Relaxed structures: Hf3Sr on amorphous ZrO2

The learned potential PET-MAD made the oxide and the electrode by melting and quenching. DFT then relaxed the atoms toward forces of 0.1 eV/Å.

A periodic stack of oxide and electrode (Hf29O84Sr10Zr42), relaxed in r2SCAN:
165
Lattice="10.5 0 0 0 10.5 0 0 0 24.7931" pbc="T T T"
O 0.052 8.374 0.033
Zr 6.641 8.456 0.052
Zr 4.221 0.049 0.189
Zr 7.761 1.966 0.284
Zr 3.672 3.438 0.407
O 0.152 5.186 0.659
O 6.782 0.184 0.815
O 1.796 2.664 1.018
O 7.539 4.06 0.991
O 5.99 6.634 1.011
Zr 9.791 6.84 1.153
O 9.74 2.651 1.299
O 4.927 8.936 1.287
O 2.372 10.422 1.282
O 4.59 1.767 1.436
O 2.491 7.55 1.372
O 8.162 8.429 1.576
O 3.778 4.873 1.892
O 0.034 0.001 2.058
Zr 4.253 7.099 2.062
Zr 8.411 10.323 2.2
O 7.582 1.915 2.535
Zr 1.709 8.974 2.608
Zr 0.977 1.844 2.65
Zr 8.619 3.729 2.808
O 8.778 5.829 2.842
O 0.168 7.678 2.923
Zr 5.609 1.283 3.113
O 2.67 2.625 3.617
O 3.383 8.358 3.624
O 6.821 10.206 3.59
O 10.334 3.067 3.808
Zr 3.832 4.329 3.892
O 4.98 6.153 3.872
O 5.554 3.069 4.042
O 1.64 0.027 4.21
Zr 9.144 7.233 4.262
O 9.149 9.343 4.434
O 4.283 0.482 4.475
O 8.024 3.695 4.85
O 2.375 5.16 4.909
O 7.432 7.531 5.397
Zr 2.976 1.727 5.477
Zr 3.314 9.212 5.481
Zr 7.258 9.719 5.514
Zr 5.474 6.872 5.645
O 10.003 6.377 5.785
Zr 0.005 10.356 5.752
O 0.968 1.849 6.042
Zr 9.757 3.013 5.954
O 1.301 8.53 5.994
Zr 6.398 3.114 6.078
O 5.347 8.961 6.071
O 4.167 3.181 6.176
Zr 1.561 6.448 6.188
O 6.667 1.109 6.344
O 3.571 7.234 6.293
O 6.012 5.22 6.64
O 3.048 0.185 6.892
O 8.089 3.172 7.405
Sr 8.161 6.064 7.625
Hf 8.421 0.873 7.743
O 10.277 10.352 7.764
O 1.715 6.149 8.086
Sr 4.152 5.011 8.344
Sr 4.865 9.742 8.517
Sr 1.499 1.399 8.55
Sr 0.539 8.383 8.948
Hf 8.358 3.288 9.598
Sr 0.925 4.733 9.835
Hf 6.838 1.121 10.68
Hf 7.907 8.912 10.783
Hf 5.899 7.043 11.034
Hf 4.167 1.946 11.054
Hf 9.649 0.913 11.249
Hf 2.984 7.649 11.413
Hf 6.166 4.196 11.484
Hf 8.781 5.916 11.512
Hf 1.883 0.212 11.774
Hf 3.529 4.452 12.379
Hf 10.204 8.555 12.504
Hf 5.105 9.597 12.489
Hf 0.941 3.096 12.779
Hf 8.516 3.12 12.846
Hf 1.185 6.038 13.14
Hf 5.958 1.913 13.637
Hf 7.403 7.49 13.599
Hf 4.519 6.943 13.766
Hf 2.427 9.007 13.949
Hf 3.23 1.518 14.009
Hf 7.927 10.352 14.007
Hf 0.113 0.787 14.113
Hf 6.511 4.652 14.579
Hf 9.494 4.941 14.933
Hf 5.211 9.953 15.348
Sr 2.558 4.448 15.829
Hf 8.144 2.353 15.917
Sr 9.716 8.18 16.335
Hf 5.11 2.23 16.931
Sr 2.137 0.316 17.031
Sr 5.968 6.828 17.345
O 5.254 0.088 17.408
O 2.052 6.092 17.534
Zr 7.264 0.044 17.93
Zr 0.26 5.184 18.091
O 7.778 8.562 18.085
O 8.432 1.772 18.192
O 1.423 3.354 18.361
O 5.168 3.693 18.424
O 0.289 0.2 18.52
O 3.541 1.682 18.512
O 3.193 9.164 18.532
O 10.111 7.01 18.584
Zr 7.314 3.685 18.659
Zr 10.289 2.202 18.901
O 7.332 5.681 19.049
Zr 2.759 7.182 19.023
O 4.587 6.67 19.464
Zr 4.246 0.032 19.583
Zr 3.385 3.465 19.65
O 9.536 4.047 19.644
Zr 8.398 7.329 19.637
O 6.286 10.441 19.882
O 2.195 5.38 20.079
Zr 0.383 9.887 20.311
O 1.56 8.191 20.413
O 7.256 3.057 20.656
O 9.991 1.303 20.804
O 6.709 7.769 20.815
O 9.166 8.933 20.779
O 2.264 0.114 20.942
O 4.378 1.808 21.004
O 2.05 3.103 21.187
O 4.566 4.377 21.207
O 4.361 9.149 21.236
Zr 5.394 6.302 21.439
O 9.067 6.329 21.421
Zr 8.841 4.288 21.593
Zr 6.344 9.53 21.8
Zr 1.986 5.237 22.084
Zr 5.827 2.881 22.168
O 3.533 6.736 22.213
Zr 2.556 8.537 22.17
Zr 2.59 1.574 22.317
O 6.96 4.845 22.354
O 7.019 1.082 22.529
Zr 9.058 0.745 22.618
O 0.112 4.503 22.578
O 0.212 9.662 22.585
O 1.079 7.043 22.688
Zr 9.611 7.786 22.785
O 7.983 9.144 23.137
O 8.914 2.808 23.307
O 6.004 7.099 23.3
O 0.859 1.565 23.458
O 5.38 9.638 23.612
O 2.661 10.003 23.615
O 4.095 1.793 23.699
O 2.362 4.031 23.748
O 5.145 4.164 24.031
O 8.507 6.665 24.285
Zr 0.329 3.47 24.423
Zr 6.751 5.343 24.414
O 9.271 0.469 24.636
Zr 0.727 10.286 24.658

A periodic stack of oxide and electrode (Hf29O84Sr10Zr42), relaxed in r2SCAN:
165
Lattice="10.5 0 0 0 10.5 0 0 0 24.624" pbc="T T T"
Zr 7.933 2.466 0.059
Zr 6.307 6.301 0.184
O 0.726 0.898 0.273
Zr 2.174 2.372 0.546
O 4.311 6.725 0.615
O 6.06 1.661 0.706
O 8.484 0.65 0.81
O 6.53 4.37 0.974
O 2.079 7.612 1.087
O 8.059 6.663 1.35
O 6.619 9.117 1.342
O 2.625 4.258 1.617
O 9.384 9.009 1.627
Zr 4.991 3.312 1.732
O 0.318 5.779 1.827
O 3.678 1.456 1.899
O 8.719 2.79 2
Zr 8.987 4.886 1.966
Zr 10.098 0.635 2.059
Zr 5.52 0.184 2.16
Zr 0.397 7.817 2.414
O 1.156 2.059 2.454
O 3.914 9.315 2.529
Zr 3.851 7.377 2.634
O 5.869 6.861 2.677
O 1.089 9.829 2.704
Zr 7.543 8.087 2.986
O 5.983 2.111 3.168
Zr 1.576 3.964 3.434
Zr 2.604 0.572 3.509
O 4.672 4.362 3.483
O 1.991 7.342 3.648
O 10.099 3.991 3.709
O 7.64 4.681 3.671
O 6.754 9.844 3.719
O 9.414 7.563 3.827
O 9.35 0.94 3.924
Zr 8.334 2.692 4.139
O 2.832 2.559 4.251
Zr 5.987 5.601 4.475
O 4.388 0.446 4.593
O 4.28 6.877 4.766
Zr 4.769 2.622 4.997
O 7.038 7.365 5.036
O 1.91 4.93 5.189
O 1.558 0.333 5.275
O 6.789 1.773 5.566
Zr 2.361 6.866 5.557
Zr 6.541 10.316 5.749
O 9.311 2.622 5.955
O 5.709 4.294 5.982
Zr 8.92 7.489 6.03
Zr 10.175 0.687 6.063
O 8.589 9.715 6.052
O 0.476 7.212 6.301
Zr 2.979 0.167 6.835
O 3.997 2.004 6.758
O 2.775 8.475 6.79
Sr 0.232 4.391 6.895
O 8.657 5.787 7.109
O 5.051 9.901 7.119
Sr 5.221 7.368 7.448
Sr 7.422 3.197 7.597
Hf 1.046 8.295 8.065
Hf 8.647 9.521 8.312
Sr 3.561 3.325 8.677
Hf 0.504 0.684 8.93
Hf 8.814 6.615 9.011
Hf 5.566 10.385 9.086
Hf 8.123 0.887 10.47
Hf 1.025 6.015 10.565
Hf 2.806 0.159 10.754
Hf 6.096 5.506 10.831
Hf 10.382 8.867 10.821
Hf 3.993 7.873 10.878
Hf 8.993 4.259 10.983
Hf 7.186 8.156 10.953
Hf 1.074 2.64 11.115
Hf 5.708 2.709 11.575
Hf 3.35 4.802 11.816
Hf 5.654 10.295 11.946
Hf 9.304 6.801 12.777
Hf 9.052 2.099 12.945
Hf 1.839 7.419 12.998
Hf 0.838 0.099 13.097
Hf 8.427 9.715 13.1
Hf 3.094 2.047 13.293
Hf 0.608 4.472 13.273
Hf 5.4 6.997 13.312
Hf 7.363 4.537 13.438
Hf 3.623 9.568 13.691
Hf 6.155 1.65 14.273
Hf 4.66 4.171 14.348
Sr 6.779 9.251 15.928
Sr 0.154 8.539 16.07
Sr 9.752 1.975 16.353
Sr 3.151 6.739 16.394
Sr 3.322 0.762 16.735
Sr 7.384 5.501 16.755
Zr 6.473 1.746 17.441
O 8.026 0.352 17.502
O 7.909 3.194 17.621
O 5.188 6.528 17.968
O 1.156 7.337 18.1
O 2.626 5.041 18.275
O 0.254 10.255 18.283
O 4.813 2.686 18.368
O 7.58 8.198 18.405
O 5.378 0.053 18.496
O 0.168 3.176 18.733
Zr 4.531 4.717 18.669
Zr 5.329 8.449 18.799
O 9.382 5.501 18.915
Zr 8.824 9.92 19.117
O 2.72 0.373 19.175
Zr 0.928 5.534 19.23
Zr 1.748 8.909 19.328
Zr 8.692 3.505 19.435
Zr 0.969 1.488 19.736
O 6.979 4.974 19.696
O 3.687 8.285 19.927
Zr 4.399 1.407 20.005
O 9.206 1.379 19.987
Zr 8.093 6.825 20.029
O 2.688 2.674 20.075
O 9.677 8.219 20.1
O 6.67 2.315 20.269
O 4.443 5.19 20.622
O 6.266 7.596 20.635
O 1.581 7.157 20.716
O 7.545 9.986 20.754
O 0.85 10.097 20.932
O 0.93 4.681 21.13
O 8.485 3.752 21.504
Zr 6.161 4.129 21.545
O 4.938 0.225 21.624
O 0.733 2.157 21.632
Zr 3.449 6.779 21.609
Zr 7.838 1.332 21.666
O 4.496 2.784 21.765
O 9.114 6.394 21.786
Zr 2.474 3.347 22.033
Zr 0.131 7.903 22.107
Zr 6.133 9.046 22.096
Zr 9.957 4.65 22.708
O 4.384 8.161 22.68
O 3.077 5.176 22.843
Zr 0.592 0.533 22.888
O 6.674 2.589 22.982
O 6.176 5.416 23.025
O 9.578 9.382 23.063
O 2.601 1.484 23.208
O 9.216 1.699 23.15
O 1.599 9.18 23.224
O 6.985 0.06 23.256
Zr 4.905 1.391 23.484
O 0.388 6.373 23.532
O 7.026 7.913 23.583
O 1.195 3.779 23.866
Zr 3.158 8.659 24.272
O 4.051 3.04 24.482
O 8.986 4.296 24.496
O 4.462 10.216 24.549
Zr 2.077 5.747 24.56
Zr 8.153 9.332 24.568

A periodic stack of oxide and electrode (Hf29O84Sr10Zr42), relaxed in r2SCAN:
165
Lattice="10.5 0 0 0 10.5 0 0 0 24.533" pbc="T T T"
O 4.643 2.328 0.056
Zr 7.044 5.525 0.4
Zr 3.594 7.247 0.357
O 4.993 8.849 0.378
O 2.628 0.205 0.498
Zr 9.948 3.892 0.547
Zr 8.878 9.033 0.523
O 8.629 2.121 0.691
O 1.266 2.542 0.838
O 5.133 6.073 0.95
Zr 6.542 2.076 1.135
O 1.934 8.129 1.052
O 0.905 5.031 1.173
O 7.311 7.667 1.235
O 0.03 10.393 1.234
O 9.85 7.664 1.584
O 6.286 3.954 1.713
O 8.655 5.104 1.724
O 5.295 0.583 1.776
O 7.9 10.099 1.9
O 3.428 3.88 1.952
Zr 1.059 6.625 2.308
Zr 5.99 9.185 2.258
Zr 1.951 9.949 2.323
Zr 9.415 1.139 2.555
O 3.231 6.655 2.606
O 9.924 3.122 2.739
Zr 4.912 5.281 2.858
Zr 1.827 2.983 2.959
Zr 8.253 6.924 2.974
O 7.453 1.913 3.14
O 3.806 9.28 3.203
O 0.904 1.018 3.398
Zr 7.799 3.969 3.421
O 6.012 7.563 3.574
O 10.181 6.401 3.756
O 1.352 8.42 3.801
O 1.643 4.811 3.896
O 5.828 3.944 4.159
O 6.125 10.213 4.162
Zr 4.056 0.598 4.352
O 9.204 0.525 4.511
O 3.238 2.616 4.466
Zr 3.341 7.582 4.524
O 7.948 5.631 4.562
O 8.532 8.28 4.61
O 4.21 5.744 4.917
Zr 7.417 1.252 5.279
Zr 10.425 7.716 5.273
Zr 6.598 8.517 5.431
Zr 0.523 0.754 5.513
O 2.558 0.107 5.617
O 8.091 3.214 5.575
Zr 4.558 3.607 5.706
O 5.382 1.707 5.764
O 0.696 2.837 5.815
Zr 1.288 4.779 5.819
O 1.882 7.024 5.952
O 4.517 8.479 5.979
O 0.102 9.404 6.439
Zr 7.806 5.195 6.511
O 10.019 5.829 6.512
O 7.116 10.119 6.588
O 6.94 7.006 6.726
O 2.972 4.404 6.943
O 6.004 4.384 7.149
Sr 4.701 6.504 7.589
Sr 2.225 9.129 7.635
Sr 9.776 2.85 7.83
Sr 5.114 0.408 7.934
Sr 8.687 9.758 8.357
Sr 10.396 6.449 8.882
Hf 6.06 3.452 9.001
Hf 3.05 3.863 8.952
Hf 7.901 5.191 10.547
Hf 0.664 0.529 10.596
Hf 8.527 2.28 10.692
Hf 2.539 6.361 10.782
Hf 3.585 1.861 10.914
Hf 0.701 3.578 10.856
Hf 5.696 7.546 10.928
Hf 6.333 0.418 11.282
Hf 3.476 9.51 11.319
Hf 4.959 4.556 11.489
Hf 8.517 8.115 11.72
Hf 0.941 8.548 12.558
Hf 9.14 0.169 13.003
Hf 10.101 5.728 12.965
Hf 2.369 4.088 13.096
Hf 1.65 0.958 13.216
Hf 7.097 3.002 13.157
Hf 7.071 6.087 13.224
Hf 3.682 6.892 13.252
Hf 9.967 2.939 13.559
Hf 6.337 9.146 13.554
Hf 4.647 1.471 13.754
Hf 4.95 4.342 14.492
Hf 3.346 9.526 14.479
Hf 8.992 8.039 14.581
Hf 8.457 4.715 15.517
Hf 0.704 9.724 15.949
Sr 1.592 6.118 16.137
Sr 7.744 1.075 16.169
Sr 1.835 2.388 16.244
Sr 5.583 7.263 16.222
O 8.393 4.67 17.604
O 0.14 8.857 17.66
O 1.681 4.169 17.934
O 3.537 2.028 18.008
O 4.632 5.488 17.976
O 4.707 8.655 18
Zr 3.693 0.008 18.073
O 2.227 7.123 18.21
O 6.777 7.139 18.433
O 8.707 2.205 18.557
Zr 10.173 3.925 18.621
O 8.017 10.282 18.552
Zr 10.051 0.455 18.708
Zr 3.602 3.819 18.817
Zr 6.802 5.169 18.783
O 5.561 0.427 19.139
Zr 6.522 9.019 19.121
O 5.848 3.365 19.172
O 10.255 5.933 19.203
Zr 3.945 7.101 19.182
Zr 0.635 7.707 19.365
O 0.653 1.985 19.574
O 2.717 9.782 19.624
Zr 7.099 1.673 19.694
O 10.427 9.564 20.147
O 2.621 3.857 20.558
O 4.601 5.571 20.576
O 4.969 8.306 20.57
O 9.738 3.778 20.653
O 7.531 5.282 20.685
O 2.332 7.293 20.724
O 7.369 8.662 20.927
O 8.364 0.723 21.183
Zr 0.996 2.921 21.394
O 10.014 7.454 21.443
O 6.787 2.579 21.506
Zr 3.025 9.173 21.531
Zr 9.497 5.552 21.701
Zr 9.132 9.322 21.731
Zr 6.014 4.427 21.979
Zr 2.925 5.616 21.99
O 0.965 4.945 22.127
Zr 5.983 8.199 22.454
O 1.578 10.036 22.543
O 4.667 10.01 22.46
O 4.198 4.133 22.726
O 3.797 7.543 22.816
Zr 8.089 1.82 22.968
O 2.202 2.218 22.964
O 6.303 6.255 23.002
O 10.121 2.517 23.129
O 7.859 8.529 23.322
O 9.513 10.434 23.444
O 6.993 3.668 23.748
O 9.063 5.266 23.657
Zr 0.9 0.849 23.965
O 6.676 0.793 23.963
O 2.758 5.575 24.064
Zr 4.511 0.339 24.303
Zr 3.056 3.533 24.486
